Relaxed surfaces of PbGd2S4 (I-42d)

Miller indices refer to the conventional cell with roughly a = 8.6 Å, c = 8.5 Å. A slab's termination, or an adsorbate's site, needn't be the most stable one. Unless it was free, the lattice is the bulk crystal's, which may come from another functional.

A (100) slab (12 Gd, 6 Pb and 24 S atoms), relaxed in r2SCAN:
42
Lattice="8.5372 0 0 0 8.5813 0 0 0 28.252" pbc="T T F"
Pb 0.243 8.02 7.581
S 7.848 5.641 8.302
S 2.768 7.415 8.28
S 5.862 0.577 9.134
S 4.792 3.734 9.223
Gd 5.276 6.449 9.157
Gd 3.26 1.216 9.853
Gd 7.394 3.086 9.873
S 0.495 0.544 10.106
S 1.535 3.568 10.5
Gd 1.076 6.367 10.679
S 6.96 5.858 11.399
S 3.683 7.075 11.393
Pb 4.175 4.304 11.943
Pb 6.476 0.05 11.975
S 3.69 1.479 12.592
S 6.972 2.841 12.58
Gd 1.084 2.284 13.158
S 0.555 8.094 13.39
S 1.555 5.014 13.489
Gd 7.47 5.584 14.126
Gd 3.201 7.511 14.126
S 4.847 5.014 14.763
S 5.848 8.094 14.862
Gd 5.319 2.284 15.094
S 2.713 1.479 15.66
S 7.968 2.841 15.672
Pb 8.464 0.05 16.277
Pb 2.228 4.304 16.309
S 7.98 5.858 16.853
S 2.72 7.075 16.859
Gd 5.327 6.367 17.573
S 4.867 3.568 17.752
S 5.908 0.544 18.146
Gd 3.143 1.216 18.399
Gd 7.546 3.086 18.379
S 1.611 3.734 19.029
S 0.541 0.577 19.118
Gd 1.126 6.449 19.095
S 7.092 5.641 19.95
S 3.635 7.415 19.972
Pb 6.16 8.02 20.671

A (100) slab (12 Gd, 6 Pb and 24 S atoms), relaxed in r2SCAN with the first 14 atoms held:
42
Lattice="8.5372 0 0 0 8.5813 0 0 0 27.6257" pbc="T T F"
Pb 6.403 0 11.981
Pb 4.269 4.291 11.981
S 3.719 1.491 12.607
S 6.952 2.8 12.607
Gd 1.067 2.145 13.108
S 1.585 4.917 13.471
S 0.55 7.955 13.471
Gd 7.47 5.418 14.126
Gd 3.201 7.454 14.126
S 4.818 4.917 14.781
S 5.853 7.955 14.781
Gd 5.336 2.145 15.144
S 2.684 1.491 15.645
S 7.988 2.8 15.645
Pb 2.13 4.682 7.704
Pb 0.004 8.19 7.704
S 7.794 5.635 7.93
S 2.878 7.237 7.93
S 5.961 0.565 8.866
S 4.71 3.725 8.866
Gd 5.336 6.436 9.024
Gd 3.387 1.111 9.912
Gd 7.285 3.18 9.912
S 0.677 0.539 10.172
S 1.457 3.752 10.172
S 6.936 5.736 11.216
Gd 1.067 6.436 11.155
S 3.736 7.136 11.216
Pb 2.305 4.306 16.525
Pb 8.367 8.566 16.525
S 7.895 5.814 16.848
S 2.777 7.058 16.848
S 5.82 0.622 17.711
S 4.852 3.669 17.711
Gd 5.336 6.436 18.37
Gd 3.153 1.13 18.455
Gd 7.519 3.161 18.455
S 0.478 0.584 19.063
S 1.656 3.707 19.063
Gd 1.067 6.436 19.201
S 7.183 5.38 20.049
S 3.489 7.492 20.049

A (110) slab (16 Gd, 8 Pb and 32 S atoms), relaxed in r2SCAN with the first 18 atoms held:
56
Lattice="7.4189 0 0 -2.4051 13.9651 0 0 0 27.5159" pbc="T T F"
S -0.791 5.335 12.221
S 1.716 12.317 12.221
S 2.919 5.335 12.261
S -1.993 12.317 12.261
Gd 2.506 0.458 13.038
Gd 5.013 7.441 13.038
S 0.313 2.157 13.147
S 2.819 9.14 13.147
Pb 4.963 3.491 13.758
Pb 0.051 10.474 13.758
S 5.283 0.435 14.369
S 0.371 7.417 14.369
Gd 1.228 4.778 14.478
Gd 3.735 11.761 14.478
S 2.665 2.547 15.295
S 3.919 6.038 15.255
S 5.172 9.529 15.295
S -0.993 13.021 15.255
Pb 4.838 13.517 7.727
S -1.834 10.947 8.203
S 3.08 3.98 8.257
Gd 3.79 1.543 8.851
Gd -1.132 8.411 8.863
S -0.075 6.043 9.093
S 2.617 13.067 9.125
S 6.287 2.424 9.175
S 1.343 9.455 9.219
S 1.48 0.298 9.777
Gd 4.92 4.856 10.071
S 4.044 7.47 10.084
Gd -0.035 11.649 10.179
Pb 1.134 3.769 10.264
Pb 3.584 10.428 10.539
Gd 6.258 0.492 11.435
S 3.95 2.103 11.435
Gd 1.35 7.433 11.412
S -0.909 9.164 11.46
Gd -0.044 1.281 16.024
S 6.524 3.946 16.028
S 1.693 10.966 16.12
Gd 2.422 8.186 16.177
Pb 3.68 0.195 17.023
Pb 6.085 7.18 17.201
Gd 3.818 4.075 17.375
S 1.583 5.66 17.442
Gd -1.153 10.883 17.415
S 4.168 12.729 17.724
S 5.479 1.931 18.311
S 1.639 1.937 18.369
S 0.583 8.888 18.353
S 4.27 9.1 18.416
Gd -0.166 3.987 18.605
Gd 2.342 10.83 18.717
S 5.189 5.452 19.234
S 0.208 12.433 19.307
Pb 0.427 0.023 19.784

A (112) slab (12 Gd, 6 Pb and 24 S atoms), relaxed in r2SCAN with the first 18 atoms held:
42
Lattice="7.4189 0 0 0 12.1359 0 0 0 25.4645" pbc="T T F"
S 6.324 4.571 10.792
S 2.614 10.599 10.792
S 0.262 0.611 11.181
S 3.971 2.423 11.181
S 1.615 7.605 11.495
S 5.324 7.565 11.495
Gd 3.634 5.348 12.052
Gd 7.343 9.822 12.052
Gd 2.456 0.72 12.88
Gd 6.165 2.314 12.88
S 1.522 3.645 12.904
S 5.232 11.525 12.904
Pb 7.368 6.068 13.339
Pb 3.659 9.102 13.339
S 5.07 4.531 14.283
S 1.361 10.639 14.283
S 2.718 6.679 14.673
S 6.427 8.491 14.673
S 5.664 6.329 7.697
S 1.954 8.84 7.697
S 2.797 1.2 7.923
S 6.507 1.834 7.923
Gd 4.887 3.915 8.664
Gd 1.178 11.253 8.664
Gd 0.324 7.133 9.142
Gd 4.034 8.036 9.141
S 2.741 5.49 9.354
S 6.45 9.68 9.353
Pb 4.804 0.282 9.516
Pb 1.094 2.751 9.516
S 0.324 1.525 15.222
S 4.034 1.509 15.222
Gd 2.329 3.896 15.481
Gd 6.039 11.273 15.481
Gd 4.898 6.808 16.258
Gd 1.188 8.362 16.258
S 0.056 5.721 16.658
S 3.766 9.448 16.658
Pb 5.822 3.352 16.844
Pb 2.113 11.817 16.845
S 3.701 4.836 17.649
S 7.411 10.334 17.649

A (111) slab (20 Gd, 10 Pb and 40 S atoms), relaxed in r2SCAN with the first 28 atoms held:
70
Lattice="12.1047 0 0 6.0211 10.5009 0 0 0 29.0992" pbc="T T F"
Gd 13.595 7.044 12.303
Pb 10.599 9.647 12.334
Gd 8.357 0.503 12.365
S 9.033 3.503 12.514
S 3.711 4.95 12.636
S 7.65 8.644 12.669
S 12.968 2.276 12.754
Gd 5.315 7.418 13.539
Pb 6.084 3.524 13.57
Gd 9.14 6.128 13.602
S 12.079 5.222 13.75
S 3.747 1.464 13.905
S 16.708 10.386 13.872
S 12.972 9.245 13.99
Gd 1.521 0.049 14.776
Pb 10.631 2.652 14.807
Gd 2.305 4.009 14.838
S 15.086 7.01 14.987
S 7.681 1.65 15.142
S 9.763 8.456 15.109
S 6.915 5.783 15.227
Gd 5.347 0.423 16.012
Pb 12.136 7.031 16.043
Gd 15.193 9.634 16.075
S 6.027 8.728 16.223
S 4.635 3.391 16.345
S 9.799 4.971 16.378
S 13.003 2.251 16.463
S 7.722 1.021 7.738
Pb 11.784 6.051 7.854
S 10.481 8.356 7.926
S 5.951 8.556 8.68
Gd 5.43 0.286 8.85
S 4.911 3.159 8.843
S 9.59 4.958 8.889
Gd 15.391 9.8 8.985
Gd 7.603 3.195 9.639
Pb 4.715 6.221 9.694
Gd 8.544 7.604 9.709
S 2.901 0.168 10.039
S 13.506 5.092 10.076
S 9.951 1.513 10.234
S 13.137 9.196 10.37
Pb 6.263 10.398 11.042
Gd 3.292 2.71 11.076
S 6.924 5.689 11.126
Gd 11.283 4.073 11.154
S 6.065 1.642 11.389
S 15.934 8.333 11.432
S 10.62 6.894 11.453
Gd 8.418 7.437 17.259
Gd 7.339 3.763 17.418
Pb 4.613 6.438 17.481
S 8.93 10.368 17.525
S 10.166 1.135 17.576
S 12.935 9.358 17.552
S 13.738 5.11 18.161
Gd 2.914 2.477 18.358
Gd 11.268 3.506 18.48
S 5.69 1.651 18.801
Pb 6.115 10.224 18.809
S 6.882 5.969 18.871
S 10.61 7.32 19.075
S 15.707 8.625 19.055
Gd 8.14 0.626 19.482
Gd 13.282 7.496 19.488
S 8.872 3.211 19.694
S 12.967 2.098 20.062
Pb 10.535 9.801 20.242
S 12.95 9.451 21.291
